Relaxed structures from a DFT study of an interstitial O2 molecule in amorphous In-Ga-Zn oxide (In:Ga:Zn = 5:1:3)

They can include metastable forms and reference structures, such as a clean host or a free molecule. Learned potentials proposed many of the starting structures, and made any amorphous part.

A periodic cell (Ga8In40O98Zn24, charge -1, net moment 1 μB), relaxed in r2SCAN:
170
Lattice="12.8931 0 0 0 12.8931 0 0 0 12.8931" pbc="T T T"
O 3.862 4.041 0.03
In 9.793 8.41 0.065
In 5.711 10.243 0.141
In 6.388 6.829 0.303
O 11.461 1.411 0.383
Zn 2.731 5.595 0.479
O 1.398 2.534 0.645
O 8.76 12.556 0.599
Zn 0.23 4.108 0.687
O 4.27 6.892 0.717
O 4.797 12.018 0.658
O 2.046 12.259 0.725
O 0.143 9.09 0.99
O 6.011 1.959 1.095
O 8.228 7.231 1.146
O 6.968 4.8 1.224
Zn 7.945 1.349 1.315
In 3.348 2.357 1.348
O 9.346 2.773 1.35
In 9.157 4.953 1.355
O 1.042 5.726 1.395
O 7.227 10.144 1.558
O 11.621 11.503 1.598
Zn 0.896 7.567 1.822
O 4.542 9.587 1.831
O 10.534 6.393 2.013
O 9.921 9.337 2.024
O 12.668 12.245 1.962
In 8.877 11.268 2.229
In 3.631 11.829 2.312
O 12.151 3.803 2.44
Ga 4.192 7.827 2.366
In 11.105 1.857 2.461
Zn 11.815 9.552 2.506
O 3.779 0.969 2.852
O 2.686 3.686 2.867
O 2.461 7.835 2.935
Zn 5.582 1.567 3.114
O 5.384 6.59 3.11
In 9.084 7.595 3.128
O 7.346 0.882 3.174
O 9.946 0.02 3.291
In 6.626 4.959 3.276
In 12.013 5.769 3.306
O 12.494 7.841 3.43
In 6.206 9.847 3.367
O 0.033 1.331 3.477
O 8.643 5.303 3.495
In 0.891 3.214 3.716
O 2.282 11.203 3.821
O 5.474 3.389 3.946
O 5.204 11.62 3.974
Zn 3.751 4.351 4.214
O 11.919 10.653 4.242
O 8.155 10.823 4.209
Ga 8.692 1.35 4.301
O 10.221 2.429 4.339
O 7.297 8.174 4.29
O 4.595 8.753 4.296
Zn 2.75 9.38 4.272
In 0.453 12.367 4.328
O 0.879 5.339 4.529
Zn 2.073 6.812 4.569
Ga 5.443 7.209 4.972
O 10.051 8.182 4.999
In 9.392 4.197 5.135
In 10.232 11.823 5.111
O 11.181 5.237 5.218
Zn 6.74 12.177 5.24
O 3.781 6.091 5.262
In 12.204 8.72 5.319
O 7.832 2.821 5.429
O 6.524 5.588 5.446
In 3.65 12.098 5.407
O 1.5 8.473 5.488
O 1.915 0.27 5.738
O 8.469 0.177 5.755
In 8.294 9.304 5.818
O 0.741 3.033 5.871
O 11.904 12.856 5.987
O 3.708 3.505 6.09
In 5.935 3.57 6.085
O 5.208 0.332 6.188
Zn 2.388 2.052 6.429
Zn 10.171 6.764 6.403
In 0.127 5.197 6.544
In 12.037 1.988 6.629
O 3.625 10.326 6.581
O 5.718 7.941 6.737
O 6.751 10.666 6.731
O 9.559 10.737 6.787
Ga 3.553 5.209 6.913
O 12.582 10.017 6.943
O 9.032 5.237 7
O 12.033 7.114 6.985
Zn 8.245 1.633 7.071
Ga 5.242 9.667 7.242
In 7.169 6.411 7.313
In 1.738 9.509 7.26
O 10.136 2.227 7.424
O 8.663 7.972 7.455
O 1.967 5.732 7.582
Zn 12.695 11.994 7.622
O 6.363 2.36 7.716
O 5.218 5.105 7.744
Ga 4.995 1.067 7.853
Zn 10.907 10.089 7.957
Zn 8.102 11.633 7.977
O 3.219 1.503 8.134
O 12.18 4.029 8.089
O 12.846 1.141 8.447
O 1.457 11.311 8.511
In 10.039 4.04 8.572
O 8.456 0.549 8.751
Zn 11.662 7.262 8.879
O 2.233 8.419 8.918
O 5.027 9.8 9.108
O 11.306 11.705 9.066
In 1.896 0.342 9.236
In 10.567 0.761 9.247
O 5.732 0.397 9.37
O 6.947 6.838 9.358
O 10.798 8.898 9.426
O 8.077 3.96 9.47
In 8.713 8.606 9.503
O 8.075 10.566 9.615
O 10.349 5.829 9.745
In 2.084 6.356 9.683
In 7.074 2.051 9.791
In 5.426 5.17 9.812
In 0.127 3.238 9.933
Zn 5.391 11.522 9.935
O 2.061 4.225 10.023
Zn 5.519 8.147 9.971
O 0.021 6.597 10.148
In 2.402 10.086 10.099
O 10.859 2.68 10.169
O 4.122 6.728 10.232
O 3.32 11.993 10.323
O 5.238 3.218 10.516
In 8.396 5.67 10.723
Zn 11.609 10.528 10.665
O 1.362 1.634 10.823
O 0.413 9.514 11.033
In 3.173 2.915 11.148
O 9.877 0.352 11.201
O 8.637 7.689 11.348
Ga 11.318 5.605 11.382
In 8.501 11.676 11.389
O 6.508 5.414 11.641
O 6.432 11.787 11.624
Ga 0.251 7.767 11.65
O 7.656 2.184 11.822
O 12.451 4.23 11.77
O 1.938 7.028 11.925
O 5.709 8.485 11.927
O 12.68 11.995 11.908
O 10.099 10.375 12.028
In 9.878 2.428 12.089
Zn 3.645 7.994 12.073
O 3.03 9.875 12.098
O 9.708 4.737 12.189
Zn 3.386 12.37 12.183
O 3.93 1.366 12.316
O 11.477 7.24 12.282
Zn 5.803 0.543 12.636
In 6.068 3.554 12.616
In 0.574 0.849 12.768
Zn 10.829 12.387 12.769
In 1.063 10.559 12.86

A periodic cell (Ga8In40O98Zn24, charge -1, net moment 1 μB), relaxed in HSE06:
170
Lattice="12.8931 0 0 0 12.8931 0 0 0 12.8931" pbc="T T T"
O 3.879 4.02 0.04
In 9.77 8.414 0.046
In 5.739 10.236 0.163
In 6.395 6.828 0.263
O 11.461 1.423 0.383
Zn 2.76 5.605 0.44
O 1.379 2.542 0.61
O 4.76 11.973 0.647
O 8.781 12.538 0.608
Zn 0.23 4.129 0.703
O 4.295 6.89 0.714
O 2.006 12.268 0.729
O 6.064 1.941 1.045
O 0.157 9.087 1.019
O 8.216 7.245 1.124
O 6.962 4.811 1.221
Zn 7.98 1.343 1.305
In 3.297 2.376 1.343
O 9.362 2.789 1.317
In 9.142 4.951 1.352
O 1.085 5.731 1.359
O 7.231 10.159 1.575
O 11.634 11.494 1.599
Zn 0.896 7.549 1.844
O 4.577 9.545 1.828
O 10.511 6.372 2.04
O 9.915 9.329 2.014
O 12.618 12.255 1.986
In 8.874 11.264 2.244
In 3.623 11.866 2.314
Ga 4.201 7.808 2.37
In 11.115 1.878 2.452
O 12.16 3.825 2.461
Zn 11.805 9.532 2.519
O 3.809 0.995 2.792
O 2.659 3.653 2.906
O 2.473 7.824 2.943
Zn 5.604 1.611 3.065
O 5.349 6.566 3.146
In 9.073 7.602 3.112
O 7.352 0.892 3.157
O 9.947 0.001 3.298
In 6.622 4.979 3.272
In 11.969 5.766 3.355
In 6.198 9.841 3.37
O 0.023 1.349 3.49
O 8.626 5.299 3.495
O 12.491 7.818 3.452
In 0.866 3.227 3.752
O 2.286 11.211 3.802
O 5.493 3.407 3.945
O 5.181 11.614 3.96
Zn 3.76 4.338 4.217
Zn 2.751 9.382 4.244
O 8.121 10.823 4.202
Ga 8.689 1.341 4.287
O 10.167 2.456 4.264
O 7.313 8.177 4.269
O 4.601 8.753 4.306
O 11.936 10.657 4.252
In 0.464 12.387 4.326
O 0.852 5.345 4.558
Zn 2.058 6.816 4.584
Ga 5.409 7.197 4.991
O 10.061 8.176 4.988
In 9.371 4.193 5.131
In 10.26 11.845 5.114
O 11.168 5.202 5.242
Zn 6.749 12.159 5.24
O 3.759 6.082 5.28
In 12.213 8.728 5.325
O 7.832 2.82 5.446
In 3.666 12.071 5.415
O 6.516 5.59 5.459
O 1.505 8.495 5.489
O 8.487 0.179 5.742
O 1.952 0.272 5.694
In 8.308 9.305 5.793
O 0.749 3.029 5.895
O 11.928 12.865 5.982
O 3.731 3.498 6.092
In 5.947 3.579 6.092
O 5.216 0.285 6.212
Zn 2.416 2.04 6.417
Zn 10.174 6.757 6.389
In 0.13 5.192 6.572
O 3.637 10.322 6.593
In 12.083 1.974 6.684
O 5.715 7.933 6.736
O 6.772 10.648 6.719
O 9.576 10.734 6.752
Ga 3.556 5.193 6.922
O 9.032 5.24 6.997
O 12.034 7.099 6.982
O 12.597 10.002 6.951
Zn 8.27 1.636 7.06
Ga 5.262 9.665 7.241
In 7.176 6.421 7.306
In 1.756 9.512 7.261
O 10.173 2.237 7.417
O 8.648 7.986 7.447
O 1.975 5.708 7.607
Zn 12.69 11.985 7.637
O 6.357 2.355 7.713
O 5.216 5.093 7.749
Ga 5.01 1.052 7.858
Zn 10.909 10.087 7.944
Zn 8.126 11.626 7.968
O 3.23 1.476 8.126
O 12.207 4.022 8.123
O 12.855 1.087 8.45
O 1.461 11.315 8.508
In 10.059 4.036 8.566
O 8.472 0.562 8.732
Zn 11.667 7.256 8.883
O 2.227 8.444 8.931
O 5.089 9.801 9.096
O 11.283 11.704 9.063
In 1.905 0.345 9.233
In 10.563 0.758 9.262
O 6.944 6.818 9.344
O 5.747 0.401 9.381
O 8.11 3.952 9.45
O 10.786 8.89 9.405
In 8.713 8.614 9.49
O 8.115 10.574 9.613
O 10.358 5.815 9.745
In 2.092 6.369 9.692
In 7.085 2.059 9.775
In 5.423 5.167 9.805
Zn 5.371 11.526 9.949
In 0.137 3.28 9.982
Zn 5.503 8.138 9.966
O 2.065 4.241 10.081
In 2.321 10.101 10.119
O 10.881 2.666 10.172
O 0.035 6.61 10.151
O 4.126 6.713 10.213
O 3.3 11.981 10.322
O 5.239 3.226 10.522
In 8.394 5.662 10.693
Zn 11.568 10.521 10.663
O 1.36 1.645 10.804
O 0.373 9.523 11.053
O 9.858 0.352 11.199
In 3.186 2.911 11.159
O 8.638 7.681 11.318
Ga 11.289 5.621 11.399
In 8.497 11.676 11.391
O 6.518 5.407 11.626
O 6.437 11.771 11.642
Ga 0.25 7.768 11.651
O 7.692 2.234 11.779
O 12.422 4.254 11.786
O 1.951 7.061 11.906
O 5.694 8.497 11.928
O 12.659 12.005 11.924
O 10.07 10.361 12.021
In 9.879 2.445 12.073
Zn 3.636 8.045 12.115
O 2.962 9.899 12.1
O 9.688 4.763 12.187
Zn 3.347 12.346 12.189
O 3.899 1.353 12.325
O 11.469 7.256 12.284
Zn 5.752 0.517 12.646
In 6.094 3.549 12.604
In 0.563 0.858 12.745
Zn 10.812 12.408 12.78
In 1.019 10.568 12.883

A periodic cell (Ga8In40O98Zn24, charge -2), relaxed in r2SCAN:
170
Lattice="12.8931 0 0 0 12.8931 0 0 0 12.8931" pbc="T T T"
O 3.875 4.017 0.016
In 9.738 8.426 0.034
In 5.787 10.266 0.135
In 0.845 10.658 0.07
O 11.476 1.441 0.345
In 6.391 6.848 0.262
Zn 2.759 5.605 0.404
O 4.794 11.993 0.649
O 8.814 12.569 0.562
Zn 0.212 4.105 0.723
O 4.288 6.904 0.723
O 1.362 2.515 0.785
O 0.187 8.872 0.826
O 2.017 12.262 0.761
O 5.998 1.939 1.062
O 6.988 4.791 1.218
O 8.201 7.256 1.153
Zn 7.957 1.34 1.277
In 3.352 2.355 1.348
O 9.377 2.733 1.38
In 9.179 4.889 1.364
O 1.108 5.683 1.385
O 11.966 11.436 1.441
O 7.28 10.163 1.55
O 4.61 9.559 1.817
Zn 0.947 7.495 1.9
O 10.517 6.355 2.032
O 9.96 9.319 1.985
In 8.96 11.254 2.165
O 12.556 12.583 2.17
In 3.616 11.814 2.293
Ga 4.226 7.815 2.389
Zn 11.856 9.551 2.417
In 11.182 1.73 2.46
O 12.149 3.783 2.475
O 3.785 0.949 2.844
O 2.728 3.672 2.906
O 2.499 7.841 2.975
O 7.349 0.898 3.139
Zn 5.582 1.552 3.101
O 5.343 6.517 3.145
In 9.094 7.588 3.112
O 9.919 0.013 3.278
In 6.639 4.929 3.27
In 11.971 5.752 3.35
O 12.496 7.827 3.399
In 6.244 9.861 3.355
O 8.653 5.252 3.503
In 0.927 3.298 3.759
O 2.29 11.172 3.806
O 12.8 1.489 3.907
O 5.481 3.367 3.956
O 5.219 11.616 3.985
Zn 3.783 4.371 4.242
O 11.895 10.566 4.178
O 8.241 10.77 4.169
In 0.413 12.317 4.23
Ga 8.69 1.307 4.287
O 7.3 8.151 4.256
O 4.642 8.739 4.285
Zn 2.81 9.379 4.339
O 10.253 2.372 4.406
O 0.868 5.375 4.55
Zn 2.099 6.815 4.612
Ga 5.458 7.182 4.979
O 10.051 8.134 4.99
In 10.176 11.695 5.039
In 9.379 4.175 5.166
O 11.184 5.186 5.255
O 3.79 6.087 5.309
In 12.214 8.698 5.298
Zn 6.702 12.181 5.286
O 7.831 2.789 5.42
In 3.618 12.122 5.394
O 6.538 5.561 5.451
O 1.515 8.47 5.505
O 8.449 0.143 5.746
O 1.868 0.262 5.701
In 8.274 9.257 5.812
O 11.833 12.702 5.905
O 0.686 3.103 5.977
In 11.88 1.881 6.054
O 3.676 3.491 6.112
In 5.922 3.544 6.091
O 5.172 0.326 6.212
Zn 10.175 6.755 6.433
Zn 2.282 2.044 6.489
O 3.626 10.308 6.535
In 0.136 5.187 6.604
O 5.745 7.939 6.723
O 6.762 10.66 6.693
O 9.546 10.678 6.772
O 12.594 10.008 6.909
Ga 3.542 5.189 6.954
O 9.031 5.23 7.01
O 12.03 7.128 6.994
Zn 8.319 1.649 7.052
Ga 5.254 9.671 7.218
O 10.238 2.294 7.325
In 7.165 6.378 7.327
In 1.742 9.514 7.281
O 8.647 7.947 7.452
O 1.98 5.772 7.624
Zn 12.681 12.016 7.573
O 6.362 2.342 7.713
O 5.228 5.073 7.743
Ga 4.972 1.074 7.877
Zn 10.93 10.053 7.917
Zn 8.174 11.648 7.959
O 3.19 1.495 8.16
O 12.823 1.08 8.322
O 12.206 4.319 8.302
O 1.426 11.308 8.502
In 10.098 4.054 8.571
O 8.538 0.589 8.713
Zn 11.693 7.239 8.915
O 2.208 8.469 8.975
O 11.27 11.678 9.016
O 5.101 9.806 9.071
In 1.804 0.356 9.244
In 10.704 0.804 9.18
O 5.759 0.392 9.367
O 6.928 6.821 9.359
O 10.767 8.876 9.398
O 8.12 3.943 9.456
In 8.684 8.608 9.489
O 8.113 10.592 9.597
In 2.054 6.421 9.748
In 7.126 2.042 9.768
In 5.404 5.161 9.813
O 10.314 5.871 9.771
Zn 5.344 11.527 9.929
In 0.154 3.346 9.966
Zn 5.455 8.143 9.958
O 2.109 4.289 10.083
O 10.899 2.702 10.15
O 4.118 6.716 10.192
In 2.212 10.139 10.178
O 12.892 6.657 10.28
O 3.285 11.999 10.302
O 5.269 3.195 10.51
Zn 11.543 10.509 10.595
In 8.392 5.662 10.716
O 1.347 1.716 10.809
O 9.949 0.365 11.15
In 3.211 2.892 11.113
O 0.31 9.549 11.081
O 8.546 7.715 11.349
In 8.536 11.739 11.345
Ga 11.326 5.644 11.382
O 6.502 5.406 11.635
O 6.451 11.805 11.607
O 7.69 2.182 11.814
O 12.433 4.255 11.817
O 12.751 12.116 11.753
Ga 0.225 7.839 11.864
O 5.647 8.518 11.916
O 1.964 7.089 11.952
O 10.109 10.4 12.022
In 9.911 2.425 12.065
O 9.694 4.724 12.189
Zn 3.598 8.145 12.201
O 2.901 9.974 12.16
Zn 3.332 12.261 12.193
O 3.863 1.318 12.313
O 11.394 7.244 12.321
Zn 5.739 0.537 12.6
In 6.096 3.545 12.607
In 0.599 0.887 12.766
Zn 10.909 12.383 12.757

A periodic cell (Ga8In40O98Zn24, charge -2), relaxed in HSE06:
170
Lattice="12.8931 0 0 0 12.8931 0 0 0 12.8931" pbc="T T T"
O 3.923 4.007 0.031
In 9.715 8.402 0.057
In 0.807 10.686 0.096
In 6.391 6.836 0.231
In 5.793 10.251 0.165
Zn 2.793 5.618 0.342
O 11.499 1.455 0.365
O 1.406 2.578 0.582
O 8.831 12.524 0.593
Zn 0.216 4.128 0.731
O 4.308 6.885 0.721
O 4.744 11.942 0.658
O 0.185 8.894 0.847
O 1.974 12.306 0.76
O 6.06 1.921 1.009
O 6.994 4.802 1.228
O 8.162 7.296 1.158
Zn 7.984 1.313 1.265
In 3.305 2.408 1.345
O 9.364 2.737 1.264
O 1.137 5.714 1.291
In 9.166 4.861 1.382
O 12.006 11.474 1.5
O 7.262 10.179 1.574
O 4.639 9.468 1.797
Zn 0.92 7.483 1.908
O 10.493 6.337 2.027
O 9.945 9.31 2.01
In 8.929 11.23 2.215
O 12.552 12.599 2.229
In 3.58 11.901 2.307
Ga 4.226 7.761 2.401
Zn 11.839 9.56 2.444
In 11.199 1.733 2.467
O 12.192 3.801 2.484
O 3.801 1.015 2.787
O 2.66 3.646 2.946
Zn 5.602 1.621 3.049
O 2.492 7.82 2.966
O 7.312 0.828 3.106
In 9.073 7.566 3.12
O 5.289 6.459 3.188
In 6.68 4.961 3.296
O 9.912 12.835 3.278
In 11.918 5.746 3.38
O 12.48 7.804 3.416
In 6.205 9.838 3.353
O 8.677 5.258 3.543
O 2.275 11.194 3.792
In 0.884 3.317 3.85
O 5.494 3.405 3.923
O 12.745 1.526 4.007
O 5.156 11.59 3.954
O 10.07 2.44 4.092
Ga 8.647 1.3 4.222
Zn 3.801 4.396 4.201
O 7.295 8.153 4.248
O 11.904 10.569 4.217
O 8.147 10.784 4.197
O 4.617 8.724 4.287
Zn 2.781 9.381 4.262
In 0.407 12.351 4.259
O 0.836 5.387 4.579
Zn 2.071 6.826 4.623
Ga 5.414 7.172 5.003
O 10.046 8.146 4.989
In 10.192 11.737 5.058
In 9.434 4.088 5.224
Zn 6.725 12.154 5.246
O 11.188 5.182 5.27
O 3.75 6.093 5.327
In 12.212 8.702 5.305
O 7.79 2.794 5.396
In 3.635 12.076 5.411
O 6.51 5.58 5.464
O 1.512 8.504 5.493
O 8.477 0.167 5.713
O 1.917 0.277 5.671
In 8.267 9.275 5.8
O 11.859 12.696 5.939
O 0.782 3.117 6.047
O 3.732 3.504 6.09
In 5.939 3.561 6.087
O 5.193 0.298 6.18
In 12.071 1.836 6.33
Zn 2.42 2.041 6.431
Zn 10.174 6.746 6.397
In 0.141 5.197 6.633
O 3.639 10.314 6.583
O 5.728 7.939 6.727
O 6.772 10.668 6.708
O 9.557 10.694 6.753
Zn 8.383 1.685 6.99
O 10.232 2.604 6.974
Ga 3.552 5.185 6.958
O 9.014 5.277 7.003
O 12.025 7.111 7.008
O 12.597 9.951 6.954
Ga 5.277 9.672 7.238
In 7.175 6.404 7.315
In 1.764 9.502 7.28
O 8.611 8.004 7.46
Zn 12.652 11.925 7.604
O 6.38 2.341 7.706
O 5.236 5.058 7.737
O 1.992 5.741 7.658
Ga 5.045 1.031 7.85
Zn 10.894 10.004 7.913
Zn 8.198 11.678 7.969
O 3.256 1.444 8.129
O 12.743 1.03 8.295
O 12.231 4.269 8.311
In 10.109 4.061 8.542
O 1.435 11.322 8.496
O 8.685 0.665 8.642
Zn 11.688 7.219 8.936
O 2.211 8.497 8.99
O 5.159 9.788 9.084
O 11.276 11.606 9.057
In 1.859 0.352 9.196
O 5.891 0.325 9.296
In 10.745 0.693 9.333
O 6.935 6.804 9.349
O 8.149 3.95 9.424
O 10.728 8.842 9.4
In 8.643 8.628 9.493
O 8.164 10.634 9.619
In 7.165 2.052 9.73
In 5.426 5.123 9.792
O 10.332 5.844 9.772
In 2.07 6.436 9.762
Zn 5.355 11.514 9.946
In 0.159 3.405 10.021
Zn 5.415 8.105 9.963
O 10.894 2.654 10.111
O 4.128 6.653 10.126
O 2.094 4.31 10.186
In 2.164 10.153 10.192
O 0.017 6.658 10.297
O 3.294 11.985 10.29
O 5.265 3.177 10.509
Zn 11.477 10.411 10.622
O 1.338 1.701 10.714
In 8.392 5.666 10.685
O 0.289 9.557 11.1
O 9.919 0.343 11.217
In 3.21 2.893 11.151
O 8.545 7.71 11.337
Ga 11.286 5.661 11.413
In 8.525 11.702 11.422
O 6.514 5.392 11.62
O 6.442 11.784 11.645
O 7.723 2.217 11.742
O 12.353 4.241 11.834
O 12.712 12.128 11.782
O 2 7.158 11.925
Ga 0.236 7.845 11.872
O 5.616 8.522 11.921
In 9.915 2.456 12.051
O 10.079 10.357 12.057
O 9.666 4.769 12.19
O 2.834 10.03 12.174
Zn 3.297 12.236 12.197
O 3.837 1.303 12.317
O 11.395 7.268 12.322
Zn 3.586 8.234 12.311
Zn 5.681 0.507 12.626
In 6.142 3.536 12.592
In 0.597 0.909 12.709
Zn 10.902 12.397 12.826
